Relaxed crystal structures

Mg2Hg (Pnma), relaxed in r2SCAN:
{"group": "Pnma", "cell": {"a": 6.181, "b": 4.604, "c": 8.812}, "sites": [["Mg", "4c", 0.0453, 0.25, 0.7086], ["Mg", "4c", 0.1764, 0.25, 0.0589], ["Hg", "4c", 0.7162, 0.25, 0.1182]]}

MgPtSi (Pnma), relaxed in r2SCAN:
{"group": "Pnma", "cell": {"a": 6.413, "b": 3.987, "c": 7.495}, "sites": [["Mg", "4c", 0.0289, 0.25, 0.6651], ["Si", "4c", 0.1554, 0.25, 0.0543], ["Pt", "4c", 0.7859, 0.25, 0.1376]]}

MgPdSn (Pnma), relaxed in r2SCAN:
{"group": "Pnma", "cell": {"a": 6.623, "b": 4.009, "c": 8.853}, "sites": [["Mg", "4c", 0.0115, 0.25, 0.6851], ["Sn", "4c", 0.1752, 0.25, 0.0461], ["Pd", "4c", 0.7868, 0.25, 0.1629]]}

MgPdSn (F-43m), relaxed in LDA:
{"group": "F-43m", "cell": {"a": 6.207}, "sites": [["Mg", "4a", 0, 0, 0], ["Pd", "4c", 0.25, 0.25, 0.25], ["Sn", "4b", 0.5, 0.5, 0.5]]}

MgCr2Te3 (P63/mmc), relaxed in r2SCAN:
{"group": "P6_3/mmc", "cell": {"a": 4.165, "c": 19.63}, "sites": [["Mg", "2a", 0, 0, 0], ["Cr", "4e", 0, 0, 0.1681], ["Te", "4f", "1/3", "2/3", 0.0878], ["Te", "2d", "1/3", "2/3", 0.75]]}

MgRh2Sn3 (R3m), relaxed in r2SCAN:
{"group": "R3m", "cell": {"a": 4.443, "c": 21.696}, "sites": [["Mg", "3a", 0, 0, 0], ["Rh", "3a", 0, 0, 0.1263], ["Sn", "3a", 0, 0, 0.2526], ["Sn", "3a", 0, 0, 0.4961], ["Rh", "3a", 0, 0, 0.6199], ["Sn", "3a", 0, 0, 0.7444]]}

MgNi2In2Sn (R3m), relaxed in r2SCAN:
{"group": "R3m", "cell": {"a": 4.353, "c": 21.027}, "sites": [["Mg", "3a", 0, 0, 0], ["Ni", "3a", 0, 0, 0.1285], ["Sn", "3a", 0, 0, 0.2545], ["In", "3a", 0, 0, 0.4966], ["Ni", "3a", 0, 0, 0.6209], ["In", "3a", 0, 0, 0.7463]]}

MgPd2In2Sn (R3m), relaxed in LDA:
{"group": "R3m", "cell": {"a": 4.451, "c": 21.437}, "sites": [["Mg", "3a", 0, 0, 0], ["Pd", "3a", 0, 0, 0.1266], ["Sn", "3a", 0, 0, 0.2536], ["In", "3a", 0, 0, 0.4965], ["Pd", "3a", 0, 0, 0.6223], ["In", "3a", 0, 0, 0.7473]]}

MgPd2Tl2Pb (R3m), relaxed in r2SCAN:
{"group": "R3m", "cell": {"a": 4.608, "c": 22.907}, "sites": [["Mg", "3a", 0, 0, 0], ["Pd", "3a", 0, 0, 0.1223], ["Pb", "3a", 0, 0, 0.2517], ["Tl", "3a", 0, 0, 0.4966], ["Pd", "3a", 0, 0, 0.6228], ["Tl", "3a", 0, 0, 0.7427]]}

MgPd2In2Sn (R3m), relaxed in r2SCAN:
{"group": "R3m", "cell": {"a": 4.505, "c": 21.91}, "sites": [["Mg", "3a", 0, 0, 0], ["Pd", "3a", 0, 0, 0.1236], ["In", "3a", 0, 0, 0.2515], ["In", "3a", 0, 0, 0.4996], ["Pd", "3a", 0, 0, 0.6253], ["Sn", "3a", 0, 0, 0.7487]]}

MgPd2Ga2Sn (R3m), relaxed in LDA:
{"group": "R3m", "cell": {"a": 4.253, "c": 21.068}, "sites": [["Mg", "3a", 0, 0, 0], ["Pd", "3a", 0, 0, 0.1214], ["Sn", "3a", 0, 0, 0.2449], ["Ga", "3a", 0, 0, 0.4893], ["Pd", "3a", 0, 0, 0.6204], ["Ga", "3a", 0, 0, 0.7444]]}

MgPd2Ga2Sn (R3m), relaxed in r2SCAN:
{"group": "R3m", "cell": {"a": 4.337, "c": 21.179}, "sites": [["Mg", "3a", 0, 0, 0], ["Pd", "3a", 0, 0, 0.1223], ["Sn", "3a", 0, 0, 0.2465], ["Ga", "3a", 0, 0, 0.4885], ["Pd", "3a", 0, 0, 0.6204], ["Ga", "3a", 0, 0, 0.7458]]}

Pd3Ga7 (Im-3m), no spin, relaxed in r2SCAN:
{"group": "Im-3m", "cell": {"a": 8.78}, "sites": [["Pd", "12e", 0.3438, 0, 0], ["Ga", "12d", 0.25, 0, 0.5], ["Ga", "16f", 0.1638, 0.1638, 0.1638]]}

Mg2Pd3Ga2Sn2 (P3m1), relaxed in LDA:
{"group": "P3m1", "cell": {"a": 4.306, "c": 10.57}, "sites": [["Mg", "1a", 0, 0, 0], ["Ga", "1c", "2/3", "1/3", 0.1636], ["Pd", "1a", 0, 0, 0.2439], ["Ga", "1b", "1/3", "2/3", 0.3138], ["Sn", "1a", 0, 0, 0.4908], ["Pd", "1b", "1/3", "2/3", 0.5687], ["Mg", "1c", "2/3", "1/3", 0.666], ["Sn", "1b", "1/3", "2/3", 0.8271], ["Pd", "1c", "2/3", "1/3", 0.921]]}

MgPd2Ga2Sn (R3m), relaxed in LDA:
{"group": "R3m", "cell": {"a": 4.284, "c": 20.697}, "sites": [["Mg", "3a", 0, 0, 0], ["Pd", "3a", 0, 0, 0.1334], ["Ga", "3a", 0, 0, 0.2551], ["Ga", "3a", 0, 0, 0.502], ["Pd", "3a", 0, 0, 0.6214], ["Sn", "3a", 0, 0, 0.7527]]}

Mg3Ni2Rh2Sn5 (R3m), relaxed in r2SCAN:
{"group": "R3m", "cell": {"a": 4.321, "c": 43.84}, "sites": [["Mg", "3a", 0, 0, 0], ["Ni", "3a", 0, 0, 0.0635], ["Sn", "3a", 0, 0, 0.1251], ["Mg", "3a", 0, 0, 0.249], ["Rh", "3a", 0, 0, 0.3118], ["Sn", "3a", 0, 0, 0.3728], ["Sn", "3a", 0, 0, 0.5004], ["Rh", "3a", 0, 0, 0.5613], ["Sn", "3a", 0, 0, 0.6224], ["Sn", "3a", 0, 0, 0.7482], ["Ni", "3a", 0, 0, 0.8092], ["Mg", "3a", 0, 0, 0.8731]]}

Mg2NiRh2Sn4 (P-3m1), relaxed in r2SCAN:
{"group": "P-3m1", "cell": {"a": 4.422, "c": 10.78}, "sites": [["Ni", "1a", 0, 0, 0], ["Mg", "2d", "1/3", "2/3", 0.0814], ["Sn", "2c", 0, 0, 0.2352], ["Rh", "2d", "1/3", "2/3", 0.3365], ["Sn", "2d", "1/3", "2/3", 0.5904]]}

Mg2Rh2PdSn4 (P3m1), relaxed in r2SCAN:
{"group": "P3m1", "cell": {"a": 4.421, "c": 11.04}, "sites": [["Mg", "1a", 0, 0, 0], ["Sn", "1c", "2/3", "1/3", 0.1543], ["Rh", "1a", 0, 0, 0.2552], ["Sn", "1b", "1/3", "2/3", 0.3288], ["Sn", "1a", 0, 0, 0.503], ["Pd", "1b", "1/3", "2/3", 0.5825], ["Mg", "1c", "2/3", "1/3", 0.6717], ["Sn", "1b", "1/3", "2/3", 0.8356], ["Rh", "1c", "2/3", "1/3", 0.9126]]}

Mg2Rh2PdSn4 (P3m1), relaxed in r2SCAN:
{"group": "P3m1", "cell": {"a": 4.44, "c": 10.912}, "sites": [["Mg", "1a", 0, 0, 0], ["Sn", "1c", "2/3", "1/3", 0.1642], ["Rh", "1a", 0, 0, 0.2562], ["Sn", "1b", "1/3", "2/3", 0.3316], ["Sn", "1a", 0, 0, 0.5104], ["Rh", "1b", "1/3", "2/3", 0.5768], ["Mg", "1c", "2/3", "1/3", 0.6682], ["Sn", "1b", "1/3", "2/3", 0.8255], ["Pd", "1c", "2/3", "1/3", 0.9161]]}

Mg2Rh2PdSn4 (I-4m2), relaxed in r2SCAN:
{"group": "I-4m2", "cell": {"a": 4.455, "c": 18.795}, "sites": [["Mg", "4e", 0, 0, 0.3343], ["Rh", "4f", 0, 0.5, 0.0805], ["Pd", "2d", 0, 0.5, 0.75], ["Sn", "2a", 0, 0, 0], ["Sn", "2b", 0, 0, 0.5], ["Sn", "4e", 0, 0, 0.1655]]}
